Relaxed surfaces of SmTmO3 (Pnma)

Miller indices refer to the conventional cell with roughly a = 6.0 Å, b = 8.4 Å, c = 5.7 Å. A slab's termination, or an adsorbate's site, needn't be the most stable one. Unless it was free, the lattice is the bulk crystal's, which may come from another functional.

A (121) slab (48 O, 16 Sm and 16 Tm atoms), relaxed in r2SCAN+rVV10 with the first 30 atoms held:
80
Lattice="8.2085 0 0 -0.3882 11.6488 0 0 0 26.6846" pbc="T T F"
Sm 6.277 0.299 11.664
Sm 2.023 0.189 11.776
O 6.166 8.048 11.813
Tm 0.194 2.992 11.886
Tm 4.298 2.992 11.886
Tm 0 8.816 11.886
Tm 4.104 8.816 11.886
Sm 6.573 5.795 11.996
O 2.043 9.585 11.96
Sm 2.319 5.684 12.108
O 2.255 3.073 12.654
O 4.558 5.042 12.756
O 8.011 1.115 12.931
O 0.586 6.959 12.912
O 4.916 10.496 13.13
O 7.591 4.251 13.554
O 4.884 1.983 13.753
O 3.713 7.788 13.773
O -0.26 9.705 13.928
O 2.431 0.025 14.03
Sm 1.979 9.063 14.577
O 2.255 5.162 14.725
Sm 5.933 8.952 14.688
Tm 0.388 0.106 14.798
Tm 4.492 0.106 14.798
Tm 0.194 5.931 14.798
Tm 4.298 5.931 14.798
Sm 2.663 2.909 14.909
O 6.341 6.699 14.872
Sm 6.618 2.799 15.02
O 7.16 10.046 7.927
O 4.024 2.198 8.123
O 8.019 3.726 8.241
O 4.134 7.994 8.187
O 2.102 5.49 8.268
Sm 2.106 3.223 8.808
Tm 4.291 0.275 9.02
Sm 6.032 3.132 8.978
Tm 0.116 5.754 8.995
O 1.918 11.038 9.023
Tm -0.245 11.626 8.967
Tm 3.982 6.062 9.06
Sm 6.14 8.678 9.147
Sm 2.299 8.844 9.205
O 6.389 0.899 9.306
O 6.144 5.816 9.497
O 0.25 7.871 9.769
O 4.505 10.014 10.093
O 1.048 1.753 10.235
O 3.64 4.186 10.185
O 3.219 7.194 10.692
O 0.504 4.937 10.894
O 7.69 10.699 10.854
O 4.037 0.992 11.005
O 6.34 3.019 11.191
O 6.555 0.079 15.494
O 0.65 2.106 15.68
O 4.816 4.048 15.831
O 3.795 9.809 15.79
O 1.079 7.553 15.992
O 3.638 1.345 16.449
O 0.658 10.56 16.5
O 8.001 4.733 16.592
O 4.048 6.876 16.916
O 6.363 8.93 17.188
O 6.506 2.199 17.378
Sm 2 5.903 17.479
Sm 6.367 6.069 17.537
Tm 0.316 8.685 17.625
Tm 0.395 2.823 17.665
Tm 4.544 3.121 17.718
O 2.38 3.709 17.662
Tm 4.182 8.993 17.689
Sm 6.475 11.615 17.707
Sm 2.192 11.524 17.876
O 2.196 9.257 18.417
O 4.488 11.02 18.443
O 0.164 6.753 18.498
O 0.663 0.9 18.561
O 5.347 4.701 18.758

A (100) slab (24 O, 8 Sm and 8 Tm atoms), relaxed in r2SCAN+rVV10:
40
Lattice="5.6654 0 0 0 8.2744 0 0 0 26.652" pbc="T T F"
O 2.071 4.278 8.12
O 2.071 8.133 8.12
O 4.951 6.206 8.484
Sm 2.702 2.069 8.767
Tm 0.09 4.254 8.947
Tm 0.09 8.158 8.947
Sm 2.825 6.206 9.074
O 0.539 2.069 9.154
O 3.999 0.638 10.095
O 3.999 3.499 10.095
O 0.969 4.719 10.769
O 0.969 7.692 10.769
O 3.578 6.206 11.401
Sm 5.442 2.069 11.479
Tm 2.802 4.171 11.816
Tm 2.802 8.241 11.816
O 2.028 2.069 12.091
Sm 0.065 6.206 12.271
O 4.498 0.608 13.033
O 4.498 3.529 13.033
O 1.665 4.745 13.619
O 1.665 7.666 13.619
Sm 2.898 2.069 14.381
O 4.86 6.206 14.561
Tm 5.635 0.033 14.836
Tm 5.635 4.104 14.836
Sm 2.609 6.206 15.173
O 0.746 2.069 15.251
O 3.801 0.582 15.883
O 3.801 3.555 15.883
O 1.166 4.775 16.557
O 1.166 7.637 16.557
O 3.372 6.206 17.498
Sm 5.658 2.069 17.578
Tm 2.922 0.117 17.705
Tm 2.922 4.02 17.705
Sm 5.535 6.206 17.885
O 2.118 2.069 18.168
O 4.904 0.141 18.532
O 4.904 3.996 18.532

A (001) slab (48 O, 16 Sm and 16 Tm atoms), relaxed in r2SCAN+rVV10:
80
Lattice="10.1857 0 0 3.2578 9.6507 0 0 0 26.0963" pbc="T T F"
O 2.808 3.169 7.918
O 6.172 5.584 7.918
O 2.983 6.476 7.893
O 10.064 0.672 8.147
O 9.475 7.561 8.147
Sm 11.863 8.295 8.528
O 7.172 0.64 8.561
Sm 1.992 1.206 8.696
Tm 1.702 4.858 8.682
Sm 8.293 5.729 8.696
Tm 4.925 7.172 8.682
Tm 8.644 2.126 8.837
Tm 8.551 9.372 8.837
Sm 4.827 3.908 8.928
O 9.866 4.014 8.941
O 6.372 8.817 8.941
O 4.531 1.744 9.828
O 6.971 3.496 9.828
O 11.363 6.572 10.039
O 3.469 8.218 10.039
O 2.828 4.297 10.424
O 5.097 5.925 10.424
O 1.454 1.598 10.799
O 8.779 1.587 10.842
O 8.094 6.364 10.799
O 9.019 9.072 10.842
Sm 6.537 1.525 11.371
Sm 3.061 6.367 11.46
Tm 10.141 0.029 11.593
Tm 3.345 2.469 11.596
Tm 6.663 4.852 11.596
Tm 10.06 7.283 11.593
Sm 10.251 3.32 11.782
Sm 6.906 8.231 11.782
O 5.246 3.323 12.318
O 11.891 8.255 12.401
O 10.478 5.431 12.696
O 4.833 8.691 12.696
O 3.797 0.699 12.807
O 8.196 3.857 12.807
O 2.068 3.092 13.246
O 6.481 6.26 13.246
O 10.01 1.464 13.316
O 8.741 7.865 13.316
O 6.98 0.908 13.658
O 3.427 5.858 13.691
Sm 1.834 0.939 14.265
Sm 8.597 5.793 14.265
Tm 5.106 0.057 14.43
Tm 8.386 2.412 14.43
Tm 11.766 4.871 14.444
Tm 4.952 7.291 14.444
Sm 4.795 3.951 14.566
Sm 11.532 8.756 14.647
O 9.822 3.94 15.228
O 10.729 6.654 15.179
O 3.594 8.844 15.179
O 6.456 8.835 15.228
O 4.56 1.882 15.609
O 6.831 3.512 15.609
O 2.914 4.135 15.971
O 5.223 5.792 15.971
O 8.692 1.087 16.216
O 9.521 8.994 16.216
Sm 6.556 1.498 17.119
O 1.418 1.598 17.067
O 8.105 6.399 17.067
Tm 10.284 6.958 17.181
Tm 3.449 9.363 17.181
Sm 10.018 3.306 17.327
Sm 6.993 8.447 17.327
Tm 3.434 2.445 17.352
Tm 6.658 4.76 17.352
O 12.173 7.863 17.445
Sm 3.411 5.88 17.474
O 11.212 5.14 17.857
O 4.874 7.902 17.857
O 4.536 0.759 18.122
O 7.902 3.176 18.122
O 4.712 4.067 18.132

A (021) slab (48 O, 16 Sm and 16 Tm atoms), relaxed in r2SCAN+rVV10:
80
Lattice="5.9399 0 0 0 14.0304 0 0 0 29.5797" pbc="T T F"
O 5.672 3.059 8.034
O 1.356 13.51 8.461
O 4.432 13.236 8.638
Sm 5.78 1.048 8.875
O 1.679 10.373 8.926
Tm 0.088 11.877 8.905
Tm 0.072 4.636 9.244
Sm 0.452 8.482 9.176
O 2.508 7.627 9.456
O 4.975 10.11 9.759
O 5.474 6.63 10.125
Sm 2.808 13.291 10.126
O 1.763 4.349 10.403
Tm 3.001 9.623 10.413
O 1.366 1.297 10.672
O 4.315 0.945 10.84
O 4.714 4.031 10.754
Tm 3.03 2.665 10.925
Sm 3.249 6.135 10.879
O 0.431 12.495 10.973
O 1.049 8.986 11.5
O 3.333 11.446 11.665
O 3.961 8.355 12.05
Tm 0.058 0.337 12.147
Sm 5.584 10.747 12.094
Tm 5.879 7.296 12.315
Sm 0.32 3.954 12.537
O 1.792 6.131 12.646
O 2.594 3.109 12.938
O 4.806 5.585 13.122
O 1.749 13.859 13.46
O 5.531 2.1 13.571
O 4.73 13.326 13.644
Tm 2.922 12.036 13.722
Sm 2.583 8.565 13.871
O 1.13 10.783 13.892
Tm 2.95 4.978 14.133
Sm 3.332 1.318 14.221
O 0.304 7.95 14.342
O 4.009 10.295 14.48
O 1.039 4.496 15.099
O 3.274 6.841 15.238
Tm 5.92 9.814 15.446
Sm 0.362 13.474 15.359
O 4.1 4.009 15.688
Sm 5.553 6.227 15.709
O 1.76 1.466 15.935
Tm 5.892 2.756 15.858
O 2.561 12.691 16.008
O 4.719 0.932 16.119
O 1.836 9.206 16.457
O 5.564 11.683 16.641
O 4.762 8.661 16.934
Sm 3.29 10.838 17.043
Tm 2.909 7.495 17.265
Tm 3.028 0.424 17.433
Sm 2.614 4.044 17.486
O 0.991 6.437 17.53
O 0.363 3.346 17.914
O 4.019 5.806 18.08
O 3.401 2.297 18.607
Sm 0.279 8.656 18.7
Tm 0.06 12.127 18.655
O 1.345 13.847 18.739
O 1.744 10.76 18.826
O 4.336 13.495 18.908
Tm 0.031 5.169 19.167
O 4.733 10.443 19.176
Sm 5.778 1.5 19.454
O 2.504 8.161 19.455
O 2.005 4.681 19.82
O 5.478 7.165 20.124
Tm 3.042 10.156 20.336
Sm 3.422 6.31 20.404
Tm 3.058 2.915 20.674
O 4.649 4.418 20.654
Sm 2.81 13.744 20.705
O 1.462 1.556 20.942
O 4.326 1.282 21.119
O 2.702 11.733 21.546

A (100) slab (36 O, 12 Sm and 12 Tm atoms), relaxed in r2SCAN+rVV10 with the first 24 atoms held:
60
Lattice="5.6654 0 0 0 8.2744 0 0 0 32.592" pbc="T T F"
O 4.596 0.598 12.982
O 4.596 3.539 12.982
O 1.764 4.735 13.67
O 1.764 7.677 13.67
O 4.889 6.206 14.429
Sm 2.941 2.069 14.472
Tm 0 0 14.811
Tm 0 4.137 14.811
Sm 2.724 6.206 15.15
O 0.776 2.069 15.193
O 3.902 0.598 15.952
O 3.902 3.539 15.952
O 1.069 4.735 16.64
O 1.069 7.677 16.64
Sm 5.557 2.069 17.442
O 3.609 6.206 17.399
Tm 2.833 0 17.781
Tm 2.833 4.137 17.781
Sm 0.109 6.206 18.12
O 2.057 2.069 18.163
O 4.596 0.598 18.922
O 4.596 3.539 18.922
O 1.764 4.735 19.61
O 1.764 7.677 19.61
O 2.131 4.282 8.108
O 2.131 8.13 8.108
O 5.016 6.206 8.494
Sm 2.767 2.069 8.749
Tm 0.151 4.249 8.936
Tm 0.151 8.163 8.936
O 0.602 2.069 9.135
Sm 2.886 6.206 9.073
O 4.053 0.635 10.083
O 4.053 3.502 10.083
O 1.035 4.7 10.763
O 1.035 7.712 10.763
O 3.622 6.206 11.392
Sm 5.52 2.069 11.467
Tm 2.866 4.152 11.825
Tm 2.866 8.26 11.825
O 2.099 2.069 12.12
Sm 0.107 6.206 12.212
Sm 2.94 2.069 20.38
O 4.932 6.206 20.472
Tm 0.033 0.015 20.767
Tm 0.033 4.123 20.767
Sm 2.687 6.206 21.125
O 0.79 2.069 21.2
O 3.867 0.563 21.829
O 3.867 3.575 21.829
O 1.22 4.772 22.509
O 1.22 7.639 22.509
Sm 0.054 2.069 23.519
O 3.435 6.206 23.457
Tm 2.984 0.112 23.656
Tm 2.984 4.025 23.656
Sm 5.599 6.206 23.843
O 2.183 2.069 24.098
O 4.963 0.144 24.484
O 4.963 3.993 24.484

A (121) slab (72 O, 24 Sm and 24 Tm atoms), relaxed in r2SCAN+rVV10 with the first 40 atoms held:
120
Lattice="8.2085 0 0 -0.3882 11.6488 0 0 0 32.5087" pbc="T T F"
O 7.591 4.251 13.554
O 4.884 1.983 13.753
O 3.713 7.788 13.773
O -0.26 9.705 13.928
O 2.431 0.025 14.03
Sm 1.979 9.063 14.577
O 2.255 5.162 14.725
Sm 5.933 8.952 14.688
Tm 0.388 0.106 14.798
Tm 4.492 0.106 14.798
Tm 0.194 5.931 14.798
Tm 4.298 5.931 14.798
Sm 2.663 2.909 14.909
O 6.341 6.699 14.872
Sm 6.618 2.799 15.02
O 6.554 0.187 15.566
O 0.648 2.156 15.668
O 4.884 4.073 15.824
O 3.713 9.878 15.843
O 1.006 7.61 16.043
O 3.681 1.366 16.466
O 8.011 4.903 16.685
O 0.586 10.747 16.665
O 4.039 6.819 16.84
O 6.341 8.789 16.943
Sm 6.277 6.177 17.489
O 6.554 2.276 17.637
Sm 2.023 6.066 17.6
Tm 0.388 3.045 17.71
Tm 4.492 3.045 17.71
Tm 0.194 8.869 17.71
Tm 4.298 8.869 17.71
Sm 6.962 0.024 17.821
O 2.431 3.813 17.784
Sm 2.319 11.562 17.932
O 2.255 8.95 18.478
O 4.558 10.919 18.58
O 0.974 1.187 18.736
O -0.197 6.992 18.756
O 5.304 4.724 18.955
O 7.105 10.118 7.9
O 4.047 2.224 8.141
O 8.049 3.705 8.229
O 2.123 5.479 8.246
O 4.112 8.04 8.255
Sm 2.122 3.234 8.82
Tm 0.123 0.009 8.955
Tm 4.308 0.302 9.035
Sm 6.043 3.183 8.976
Tm 0.138 5.747 8.963
Tm 3.968 6.083 9.086
Sm 6.136 8.714 9.132
O 1.919 11.085 9.071
Sm 2.28 8.876 9.309
O 6.399 0.948 9.36
O 6.143 5.738 9.421
O 0.226 7.867 9.724
O 1.052 1.756 10.245
O 3.604 4.217 10.234
O 4.583 10.085 10.158
O 3.217 7.177 10.737
O 7.674 10.678 10.827
O 0.525 4.92 10.867
O 4.031 1.019 11.023
O 6.335 3.166 11.206
Sm 1.991 0.168 11.714
Sm 6.259 0.254 11.659
O 6.153 7.966 11.703
Tm -0.033 8.752 11.845
O 2.035 9.54 11.781
Tm 0.212 2.97 11.881
Tm 4.287 3.022 11.924
Sm 6.572 5.676 11.909
Tm 4.151 8.817 11.913
Sm 2.326 5.637 12.155
O 2.241 3.126 12.685
O 4.571 5.056 12.799
O 8.013 1.101 12.911
O 0.59 6.971 12.917
O 4.91 10.464 13.163
O 7.597 10.161 19.346
O 4.097 2.005 19.592
O 4.882 7.875 19.598
O 0.116 3.919 19.71
O 2.446 5.85 19.824
Sm 2.361 3.338 20.354
Tm 0.536 0.159 20.596
Sm 6.323 3.299 20.599
Tm 0.399 5.954 20.585
Tm 4.474 6.006 20.628
Tm 4.72 0.223 20.664
O 2.264 11.085 20.728
O 6.742 1.009 20.805
Sm 2.696 8.807 20.795
Sm 6.636 8.721 20.85
O 6.56 5.809 21.302
O 0.655 7.956 21.485
O 4.162 4.056 21.642
O 4.832 9.947 21.682
O 1.469 1.799 21.772
O 1.083 4.758 22.275
O 3.635 7.219 22.263
O -0.285 10.539 22.35
O 4.46 1.109 22.784
O 6.752 3.238 23.087
O 6.496 8.028 23.148
Sm 2.406 0.099 23.2
Sm 6.759 0.261 23.377
Tm 0.718 2.893 23.423
O 2.379 9.54 23.438
Tm 4.548 3.229 23.546
Sm 6.852 5.792 23.533
Tm 0.378 8.673 23.474
Tm 4.563 8.967 23.554
Sm 2.565 5.742 23.689
O 0.574 0.936 24.254
O 2.564 3.496 24.263
O 4.846 5.27 24.28
O 0.64 6.752 24.368
O 5.402 10.507 24.609
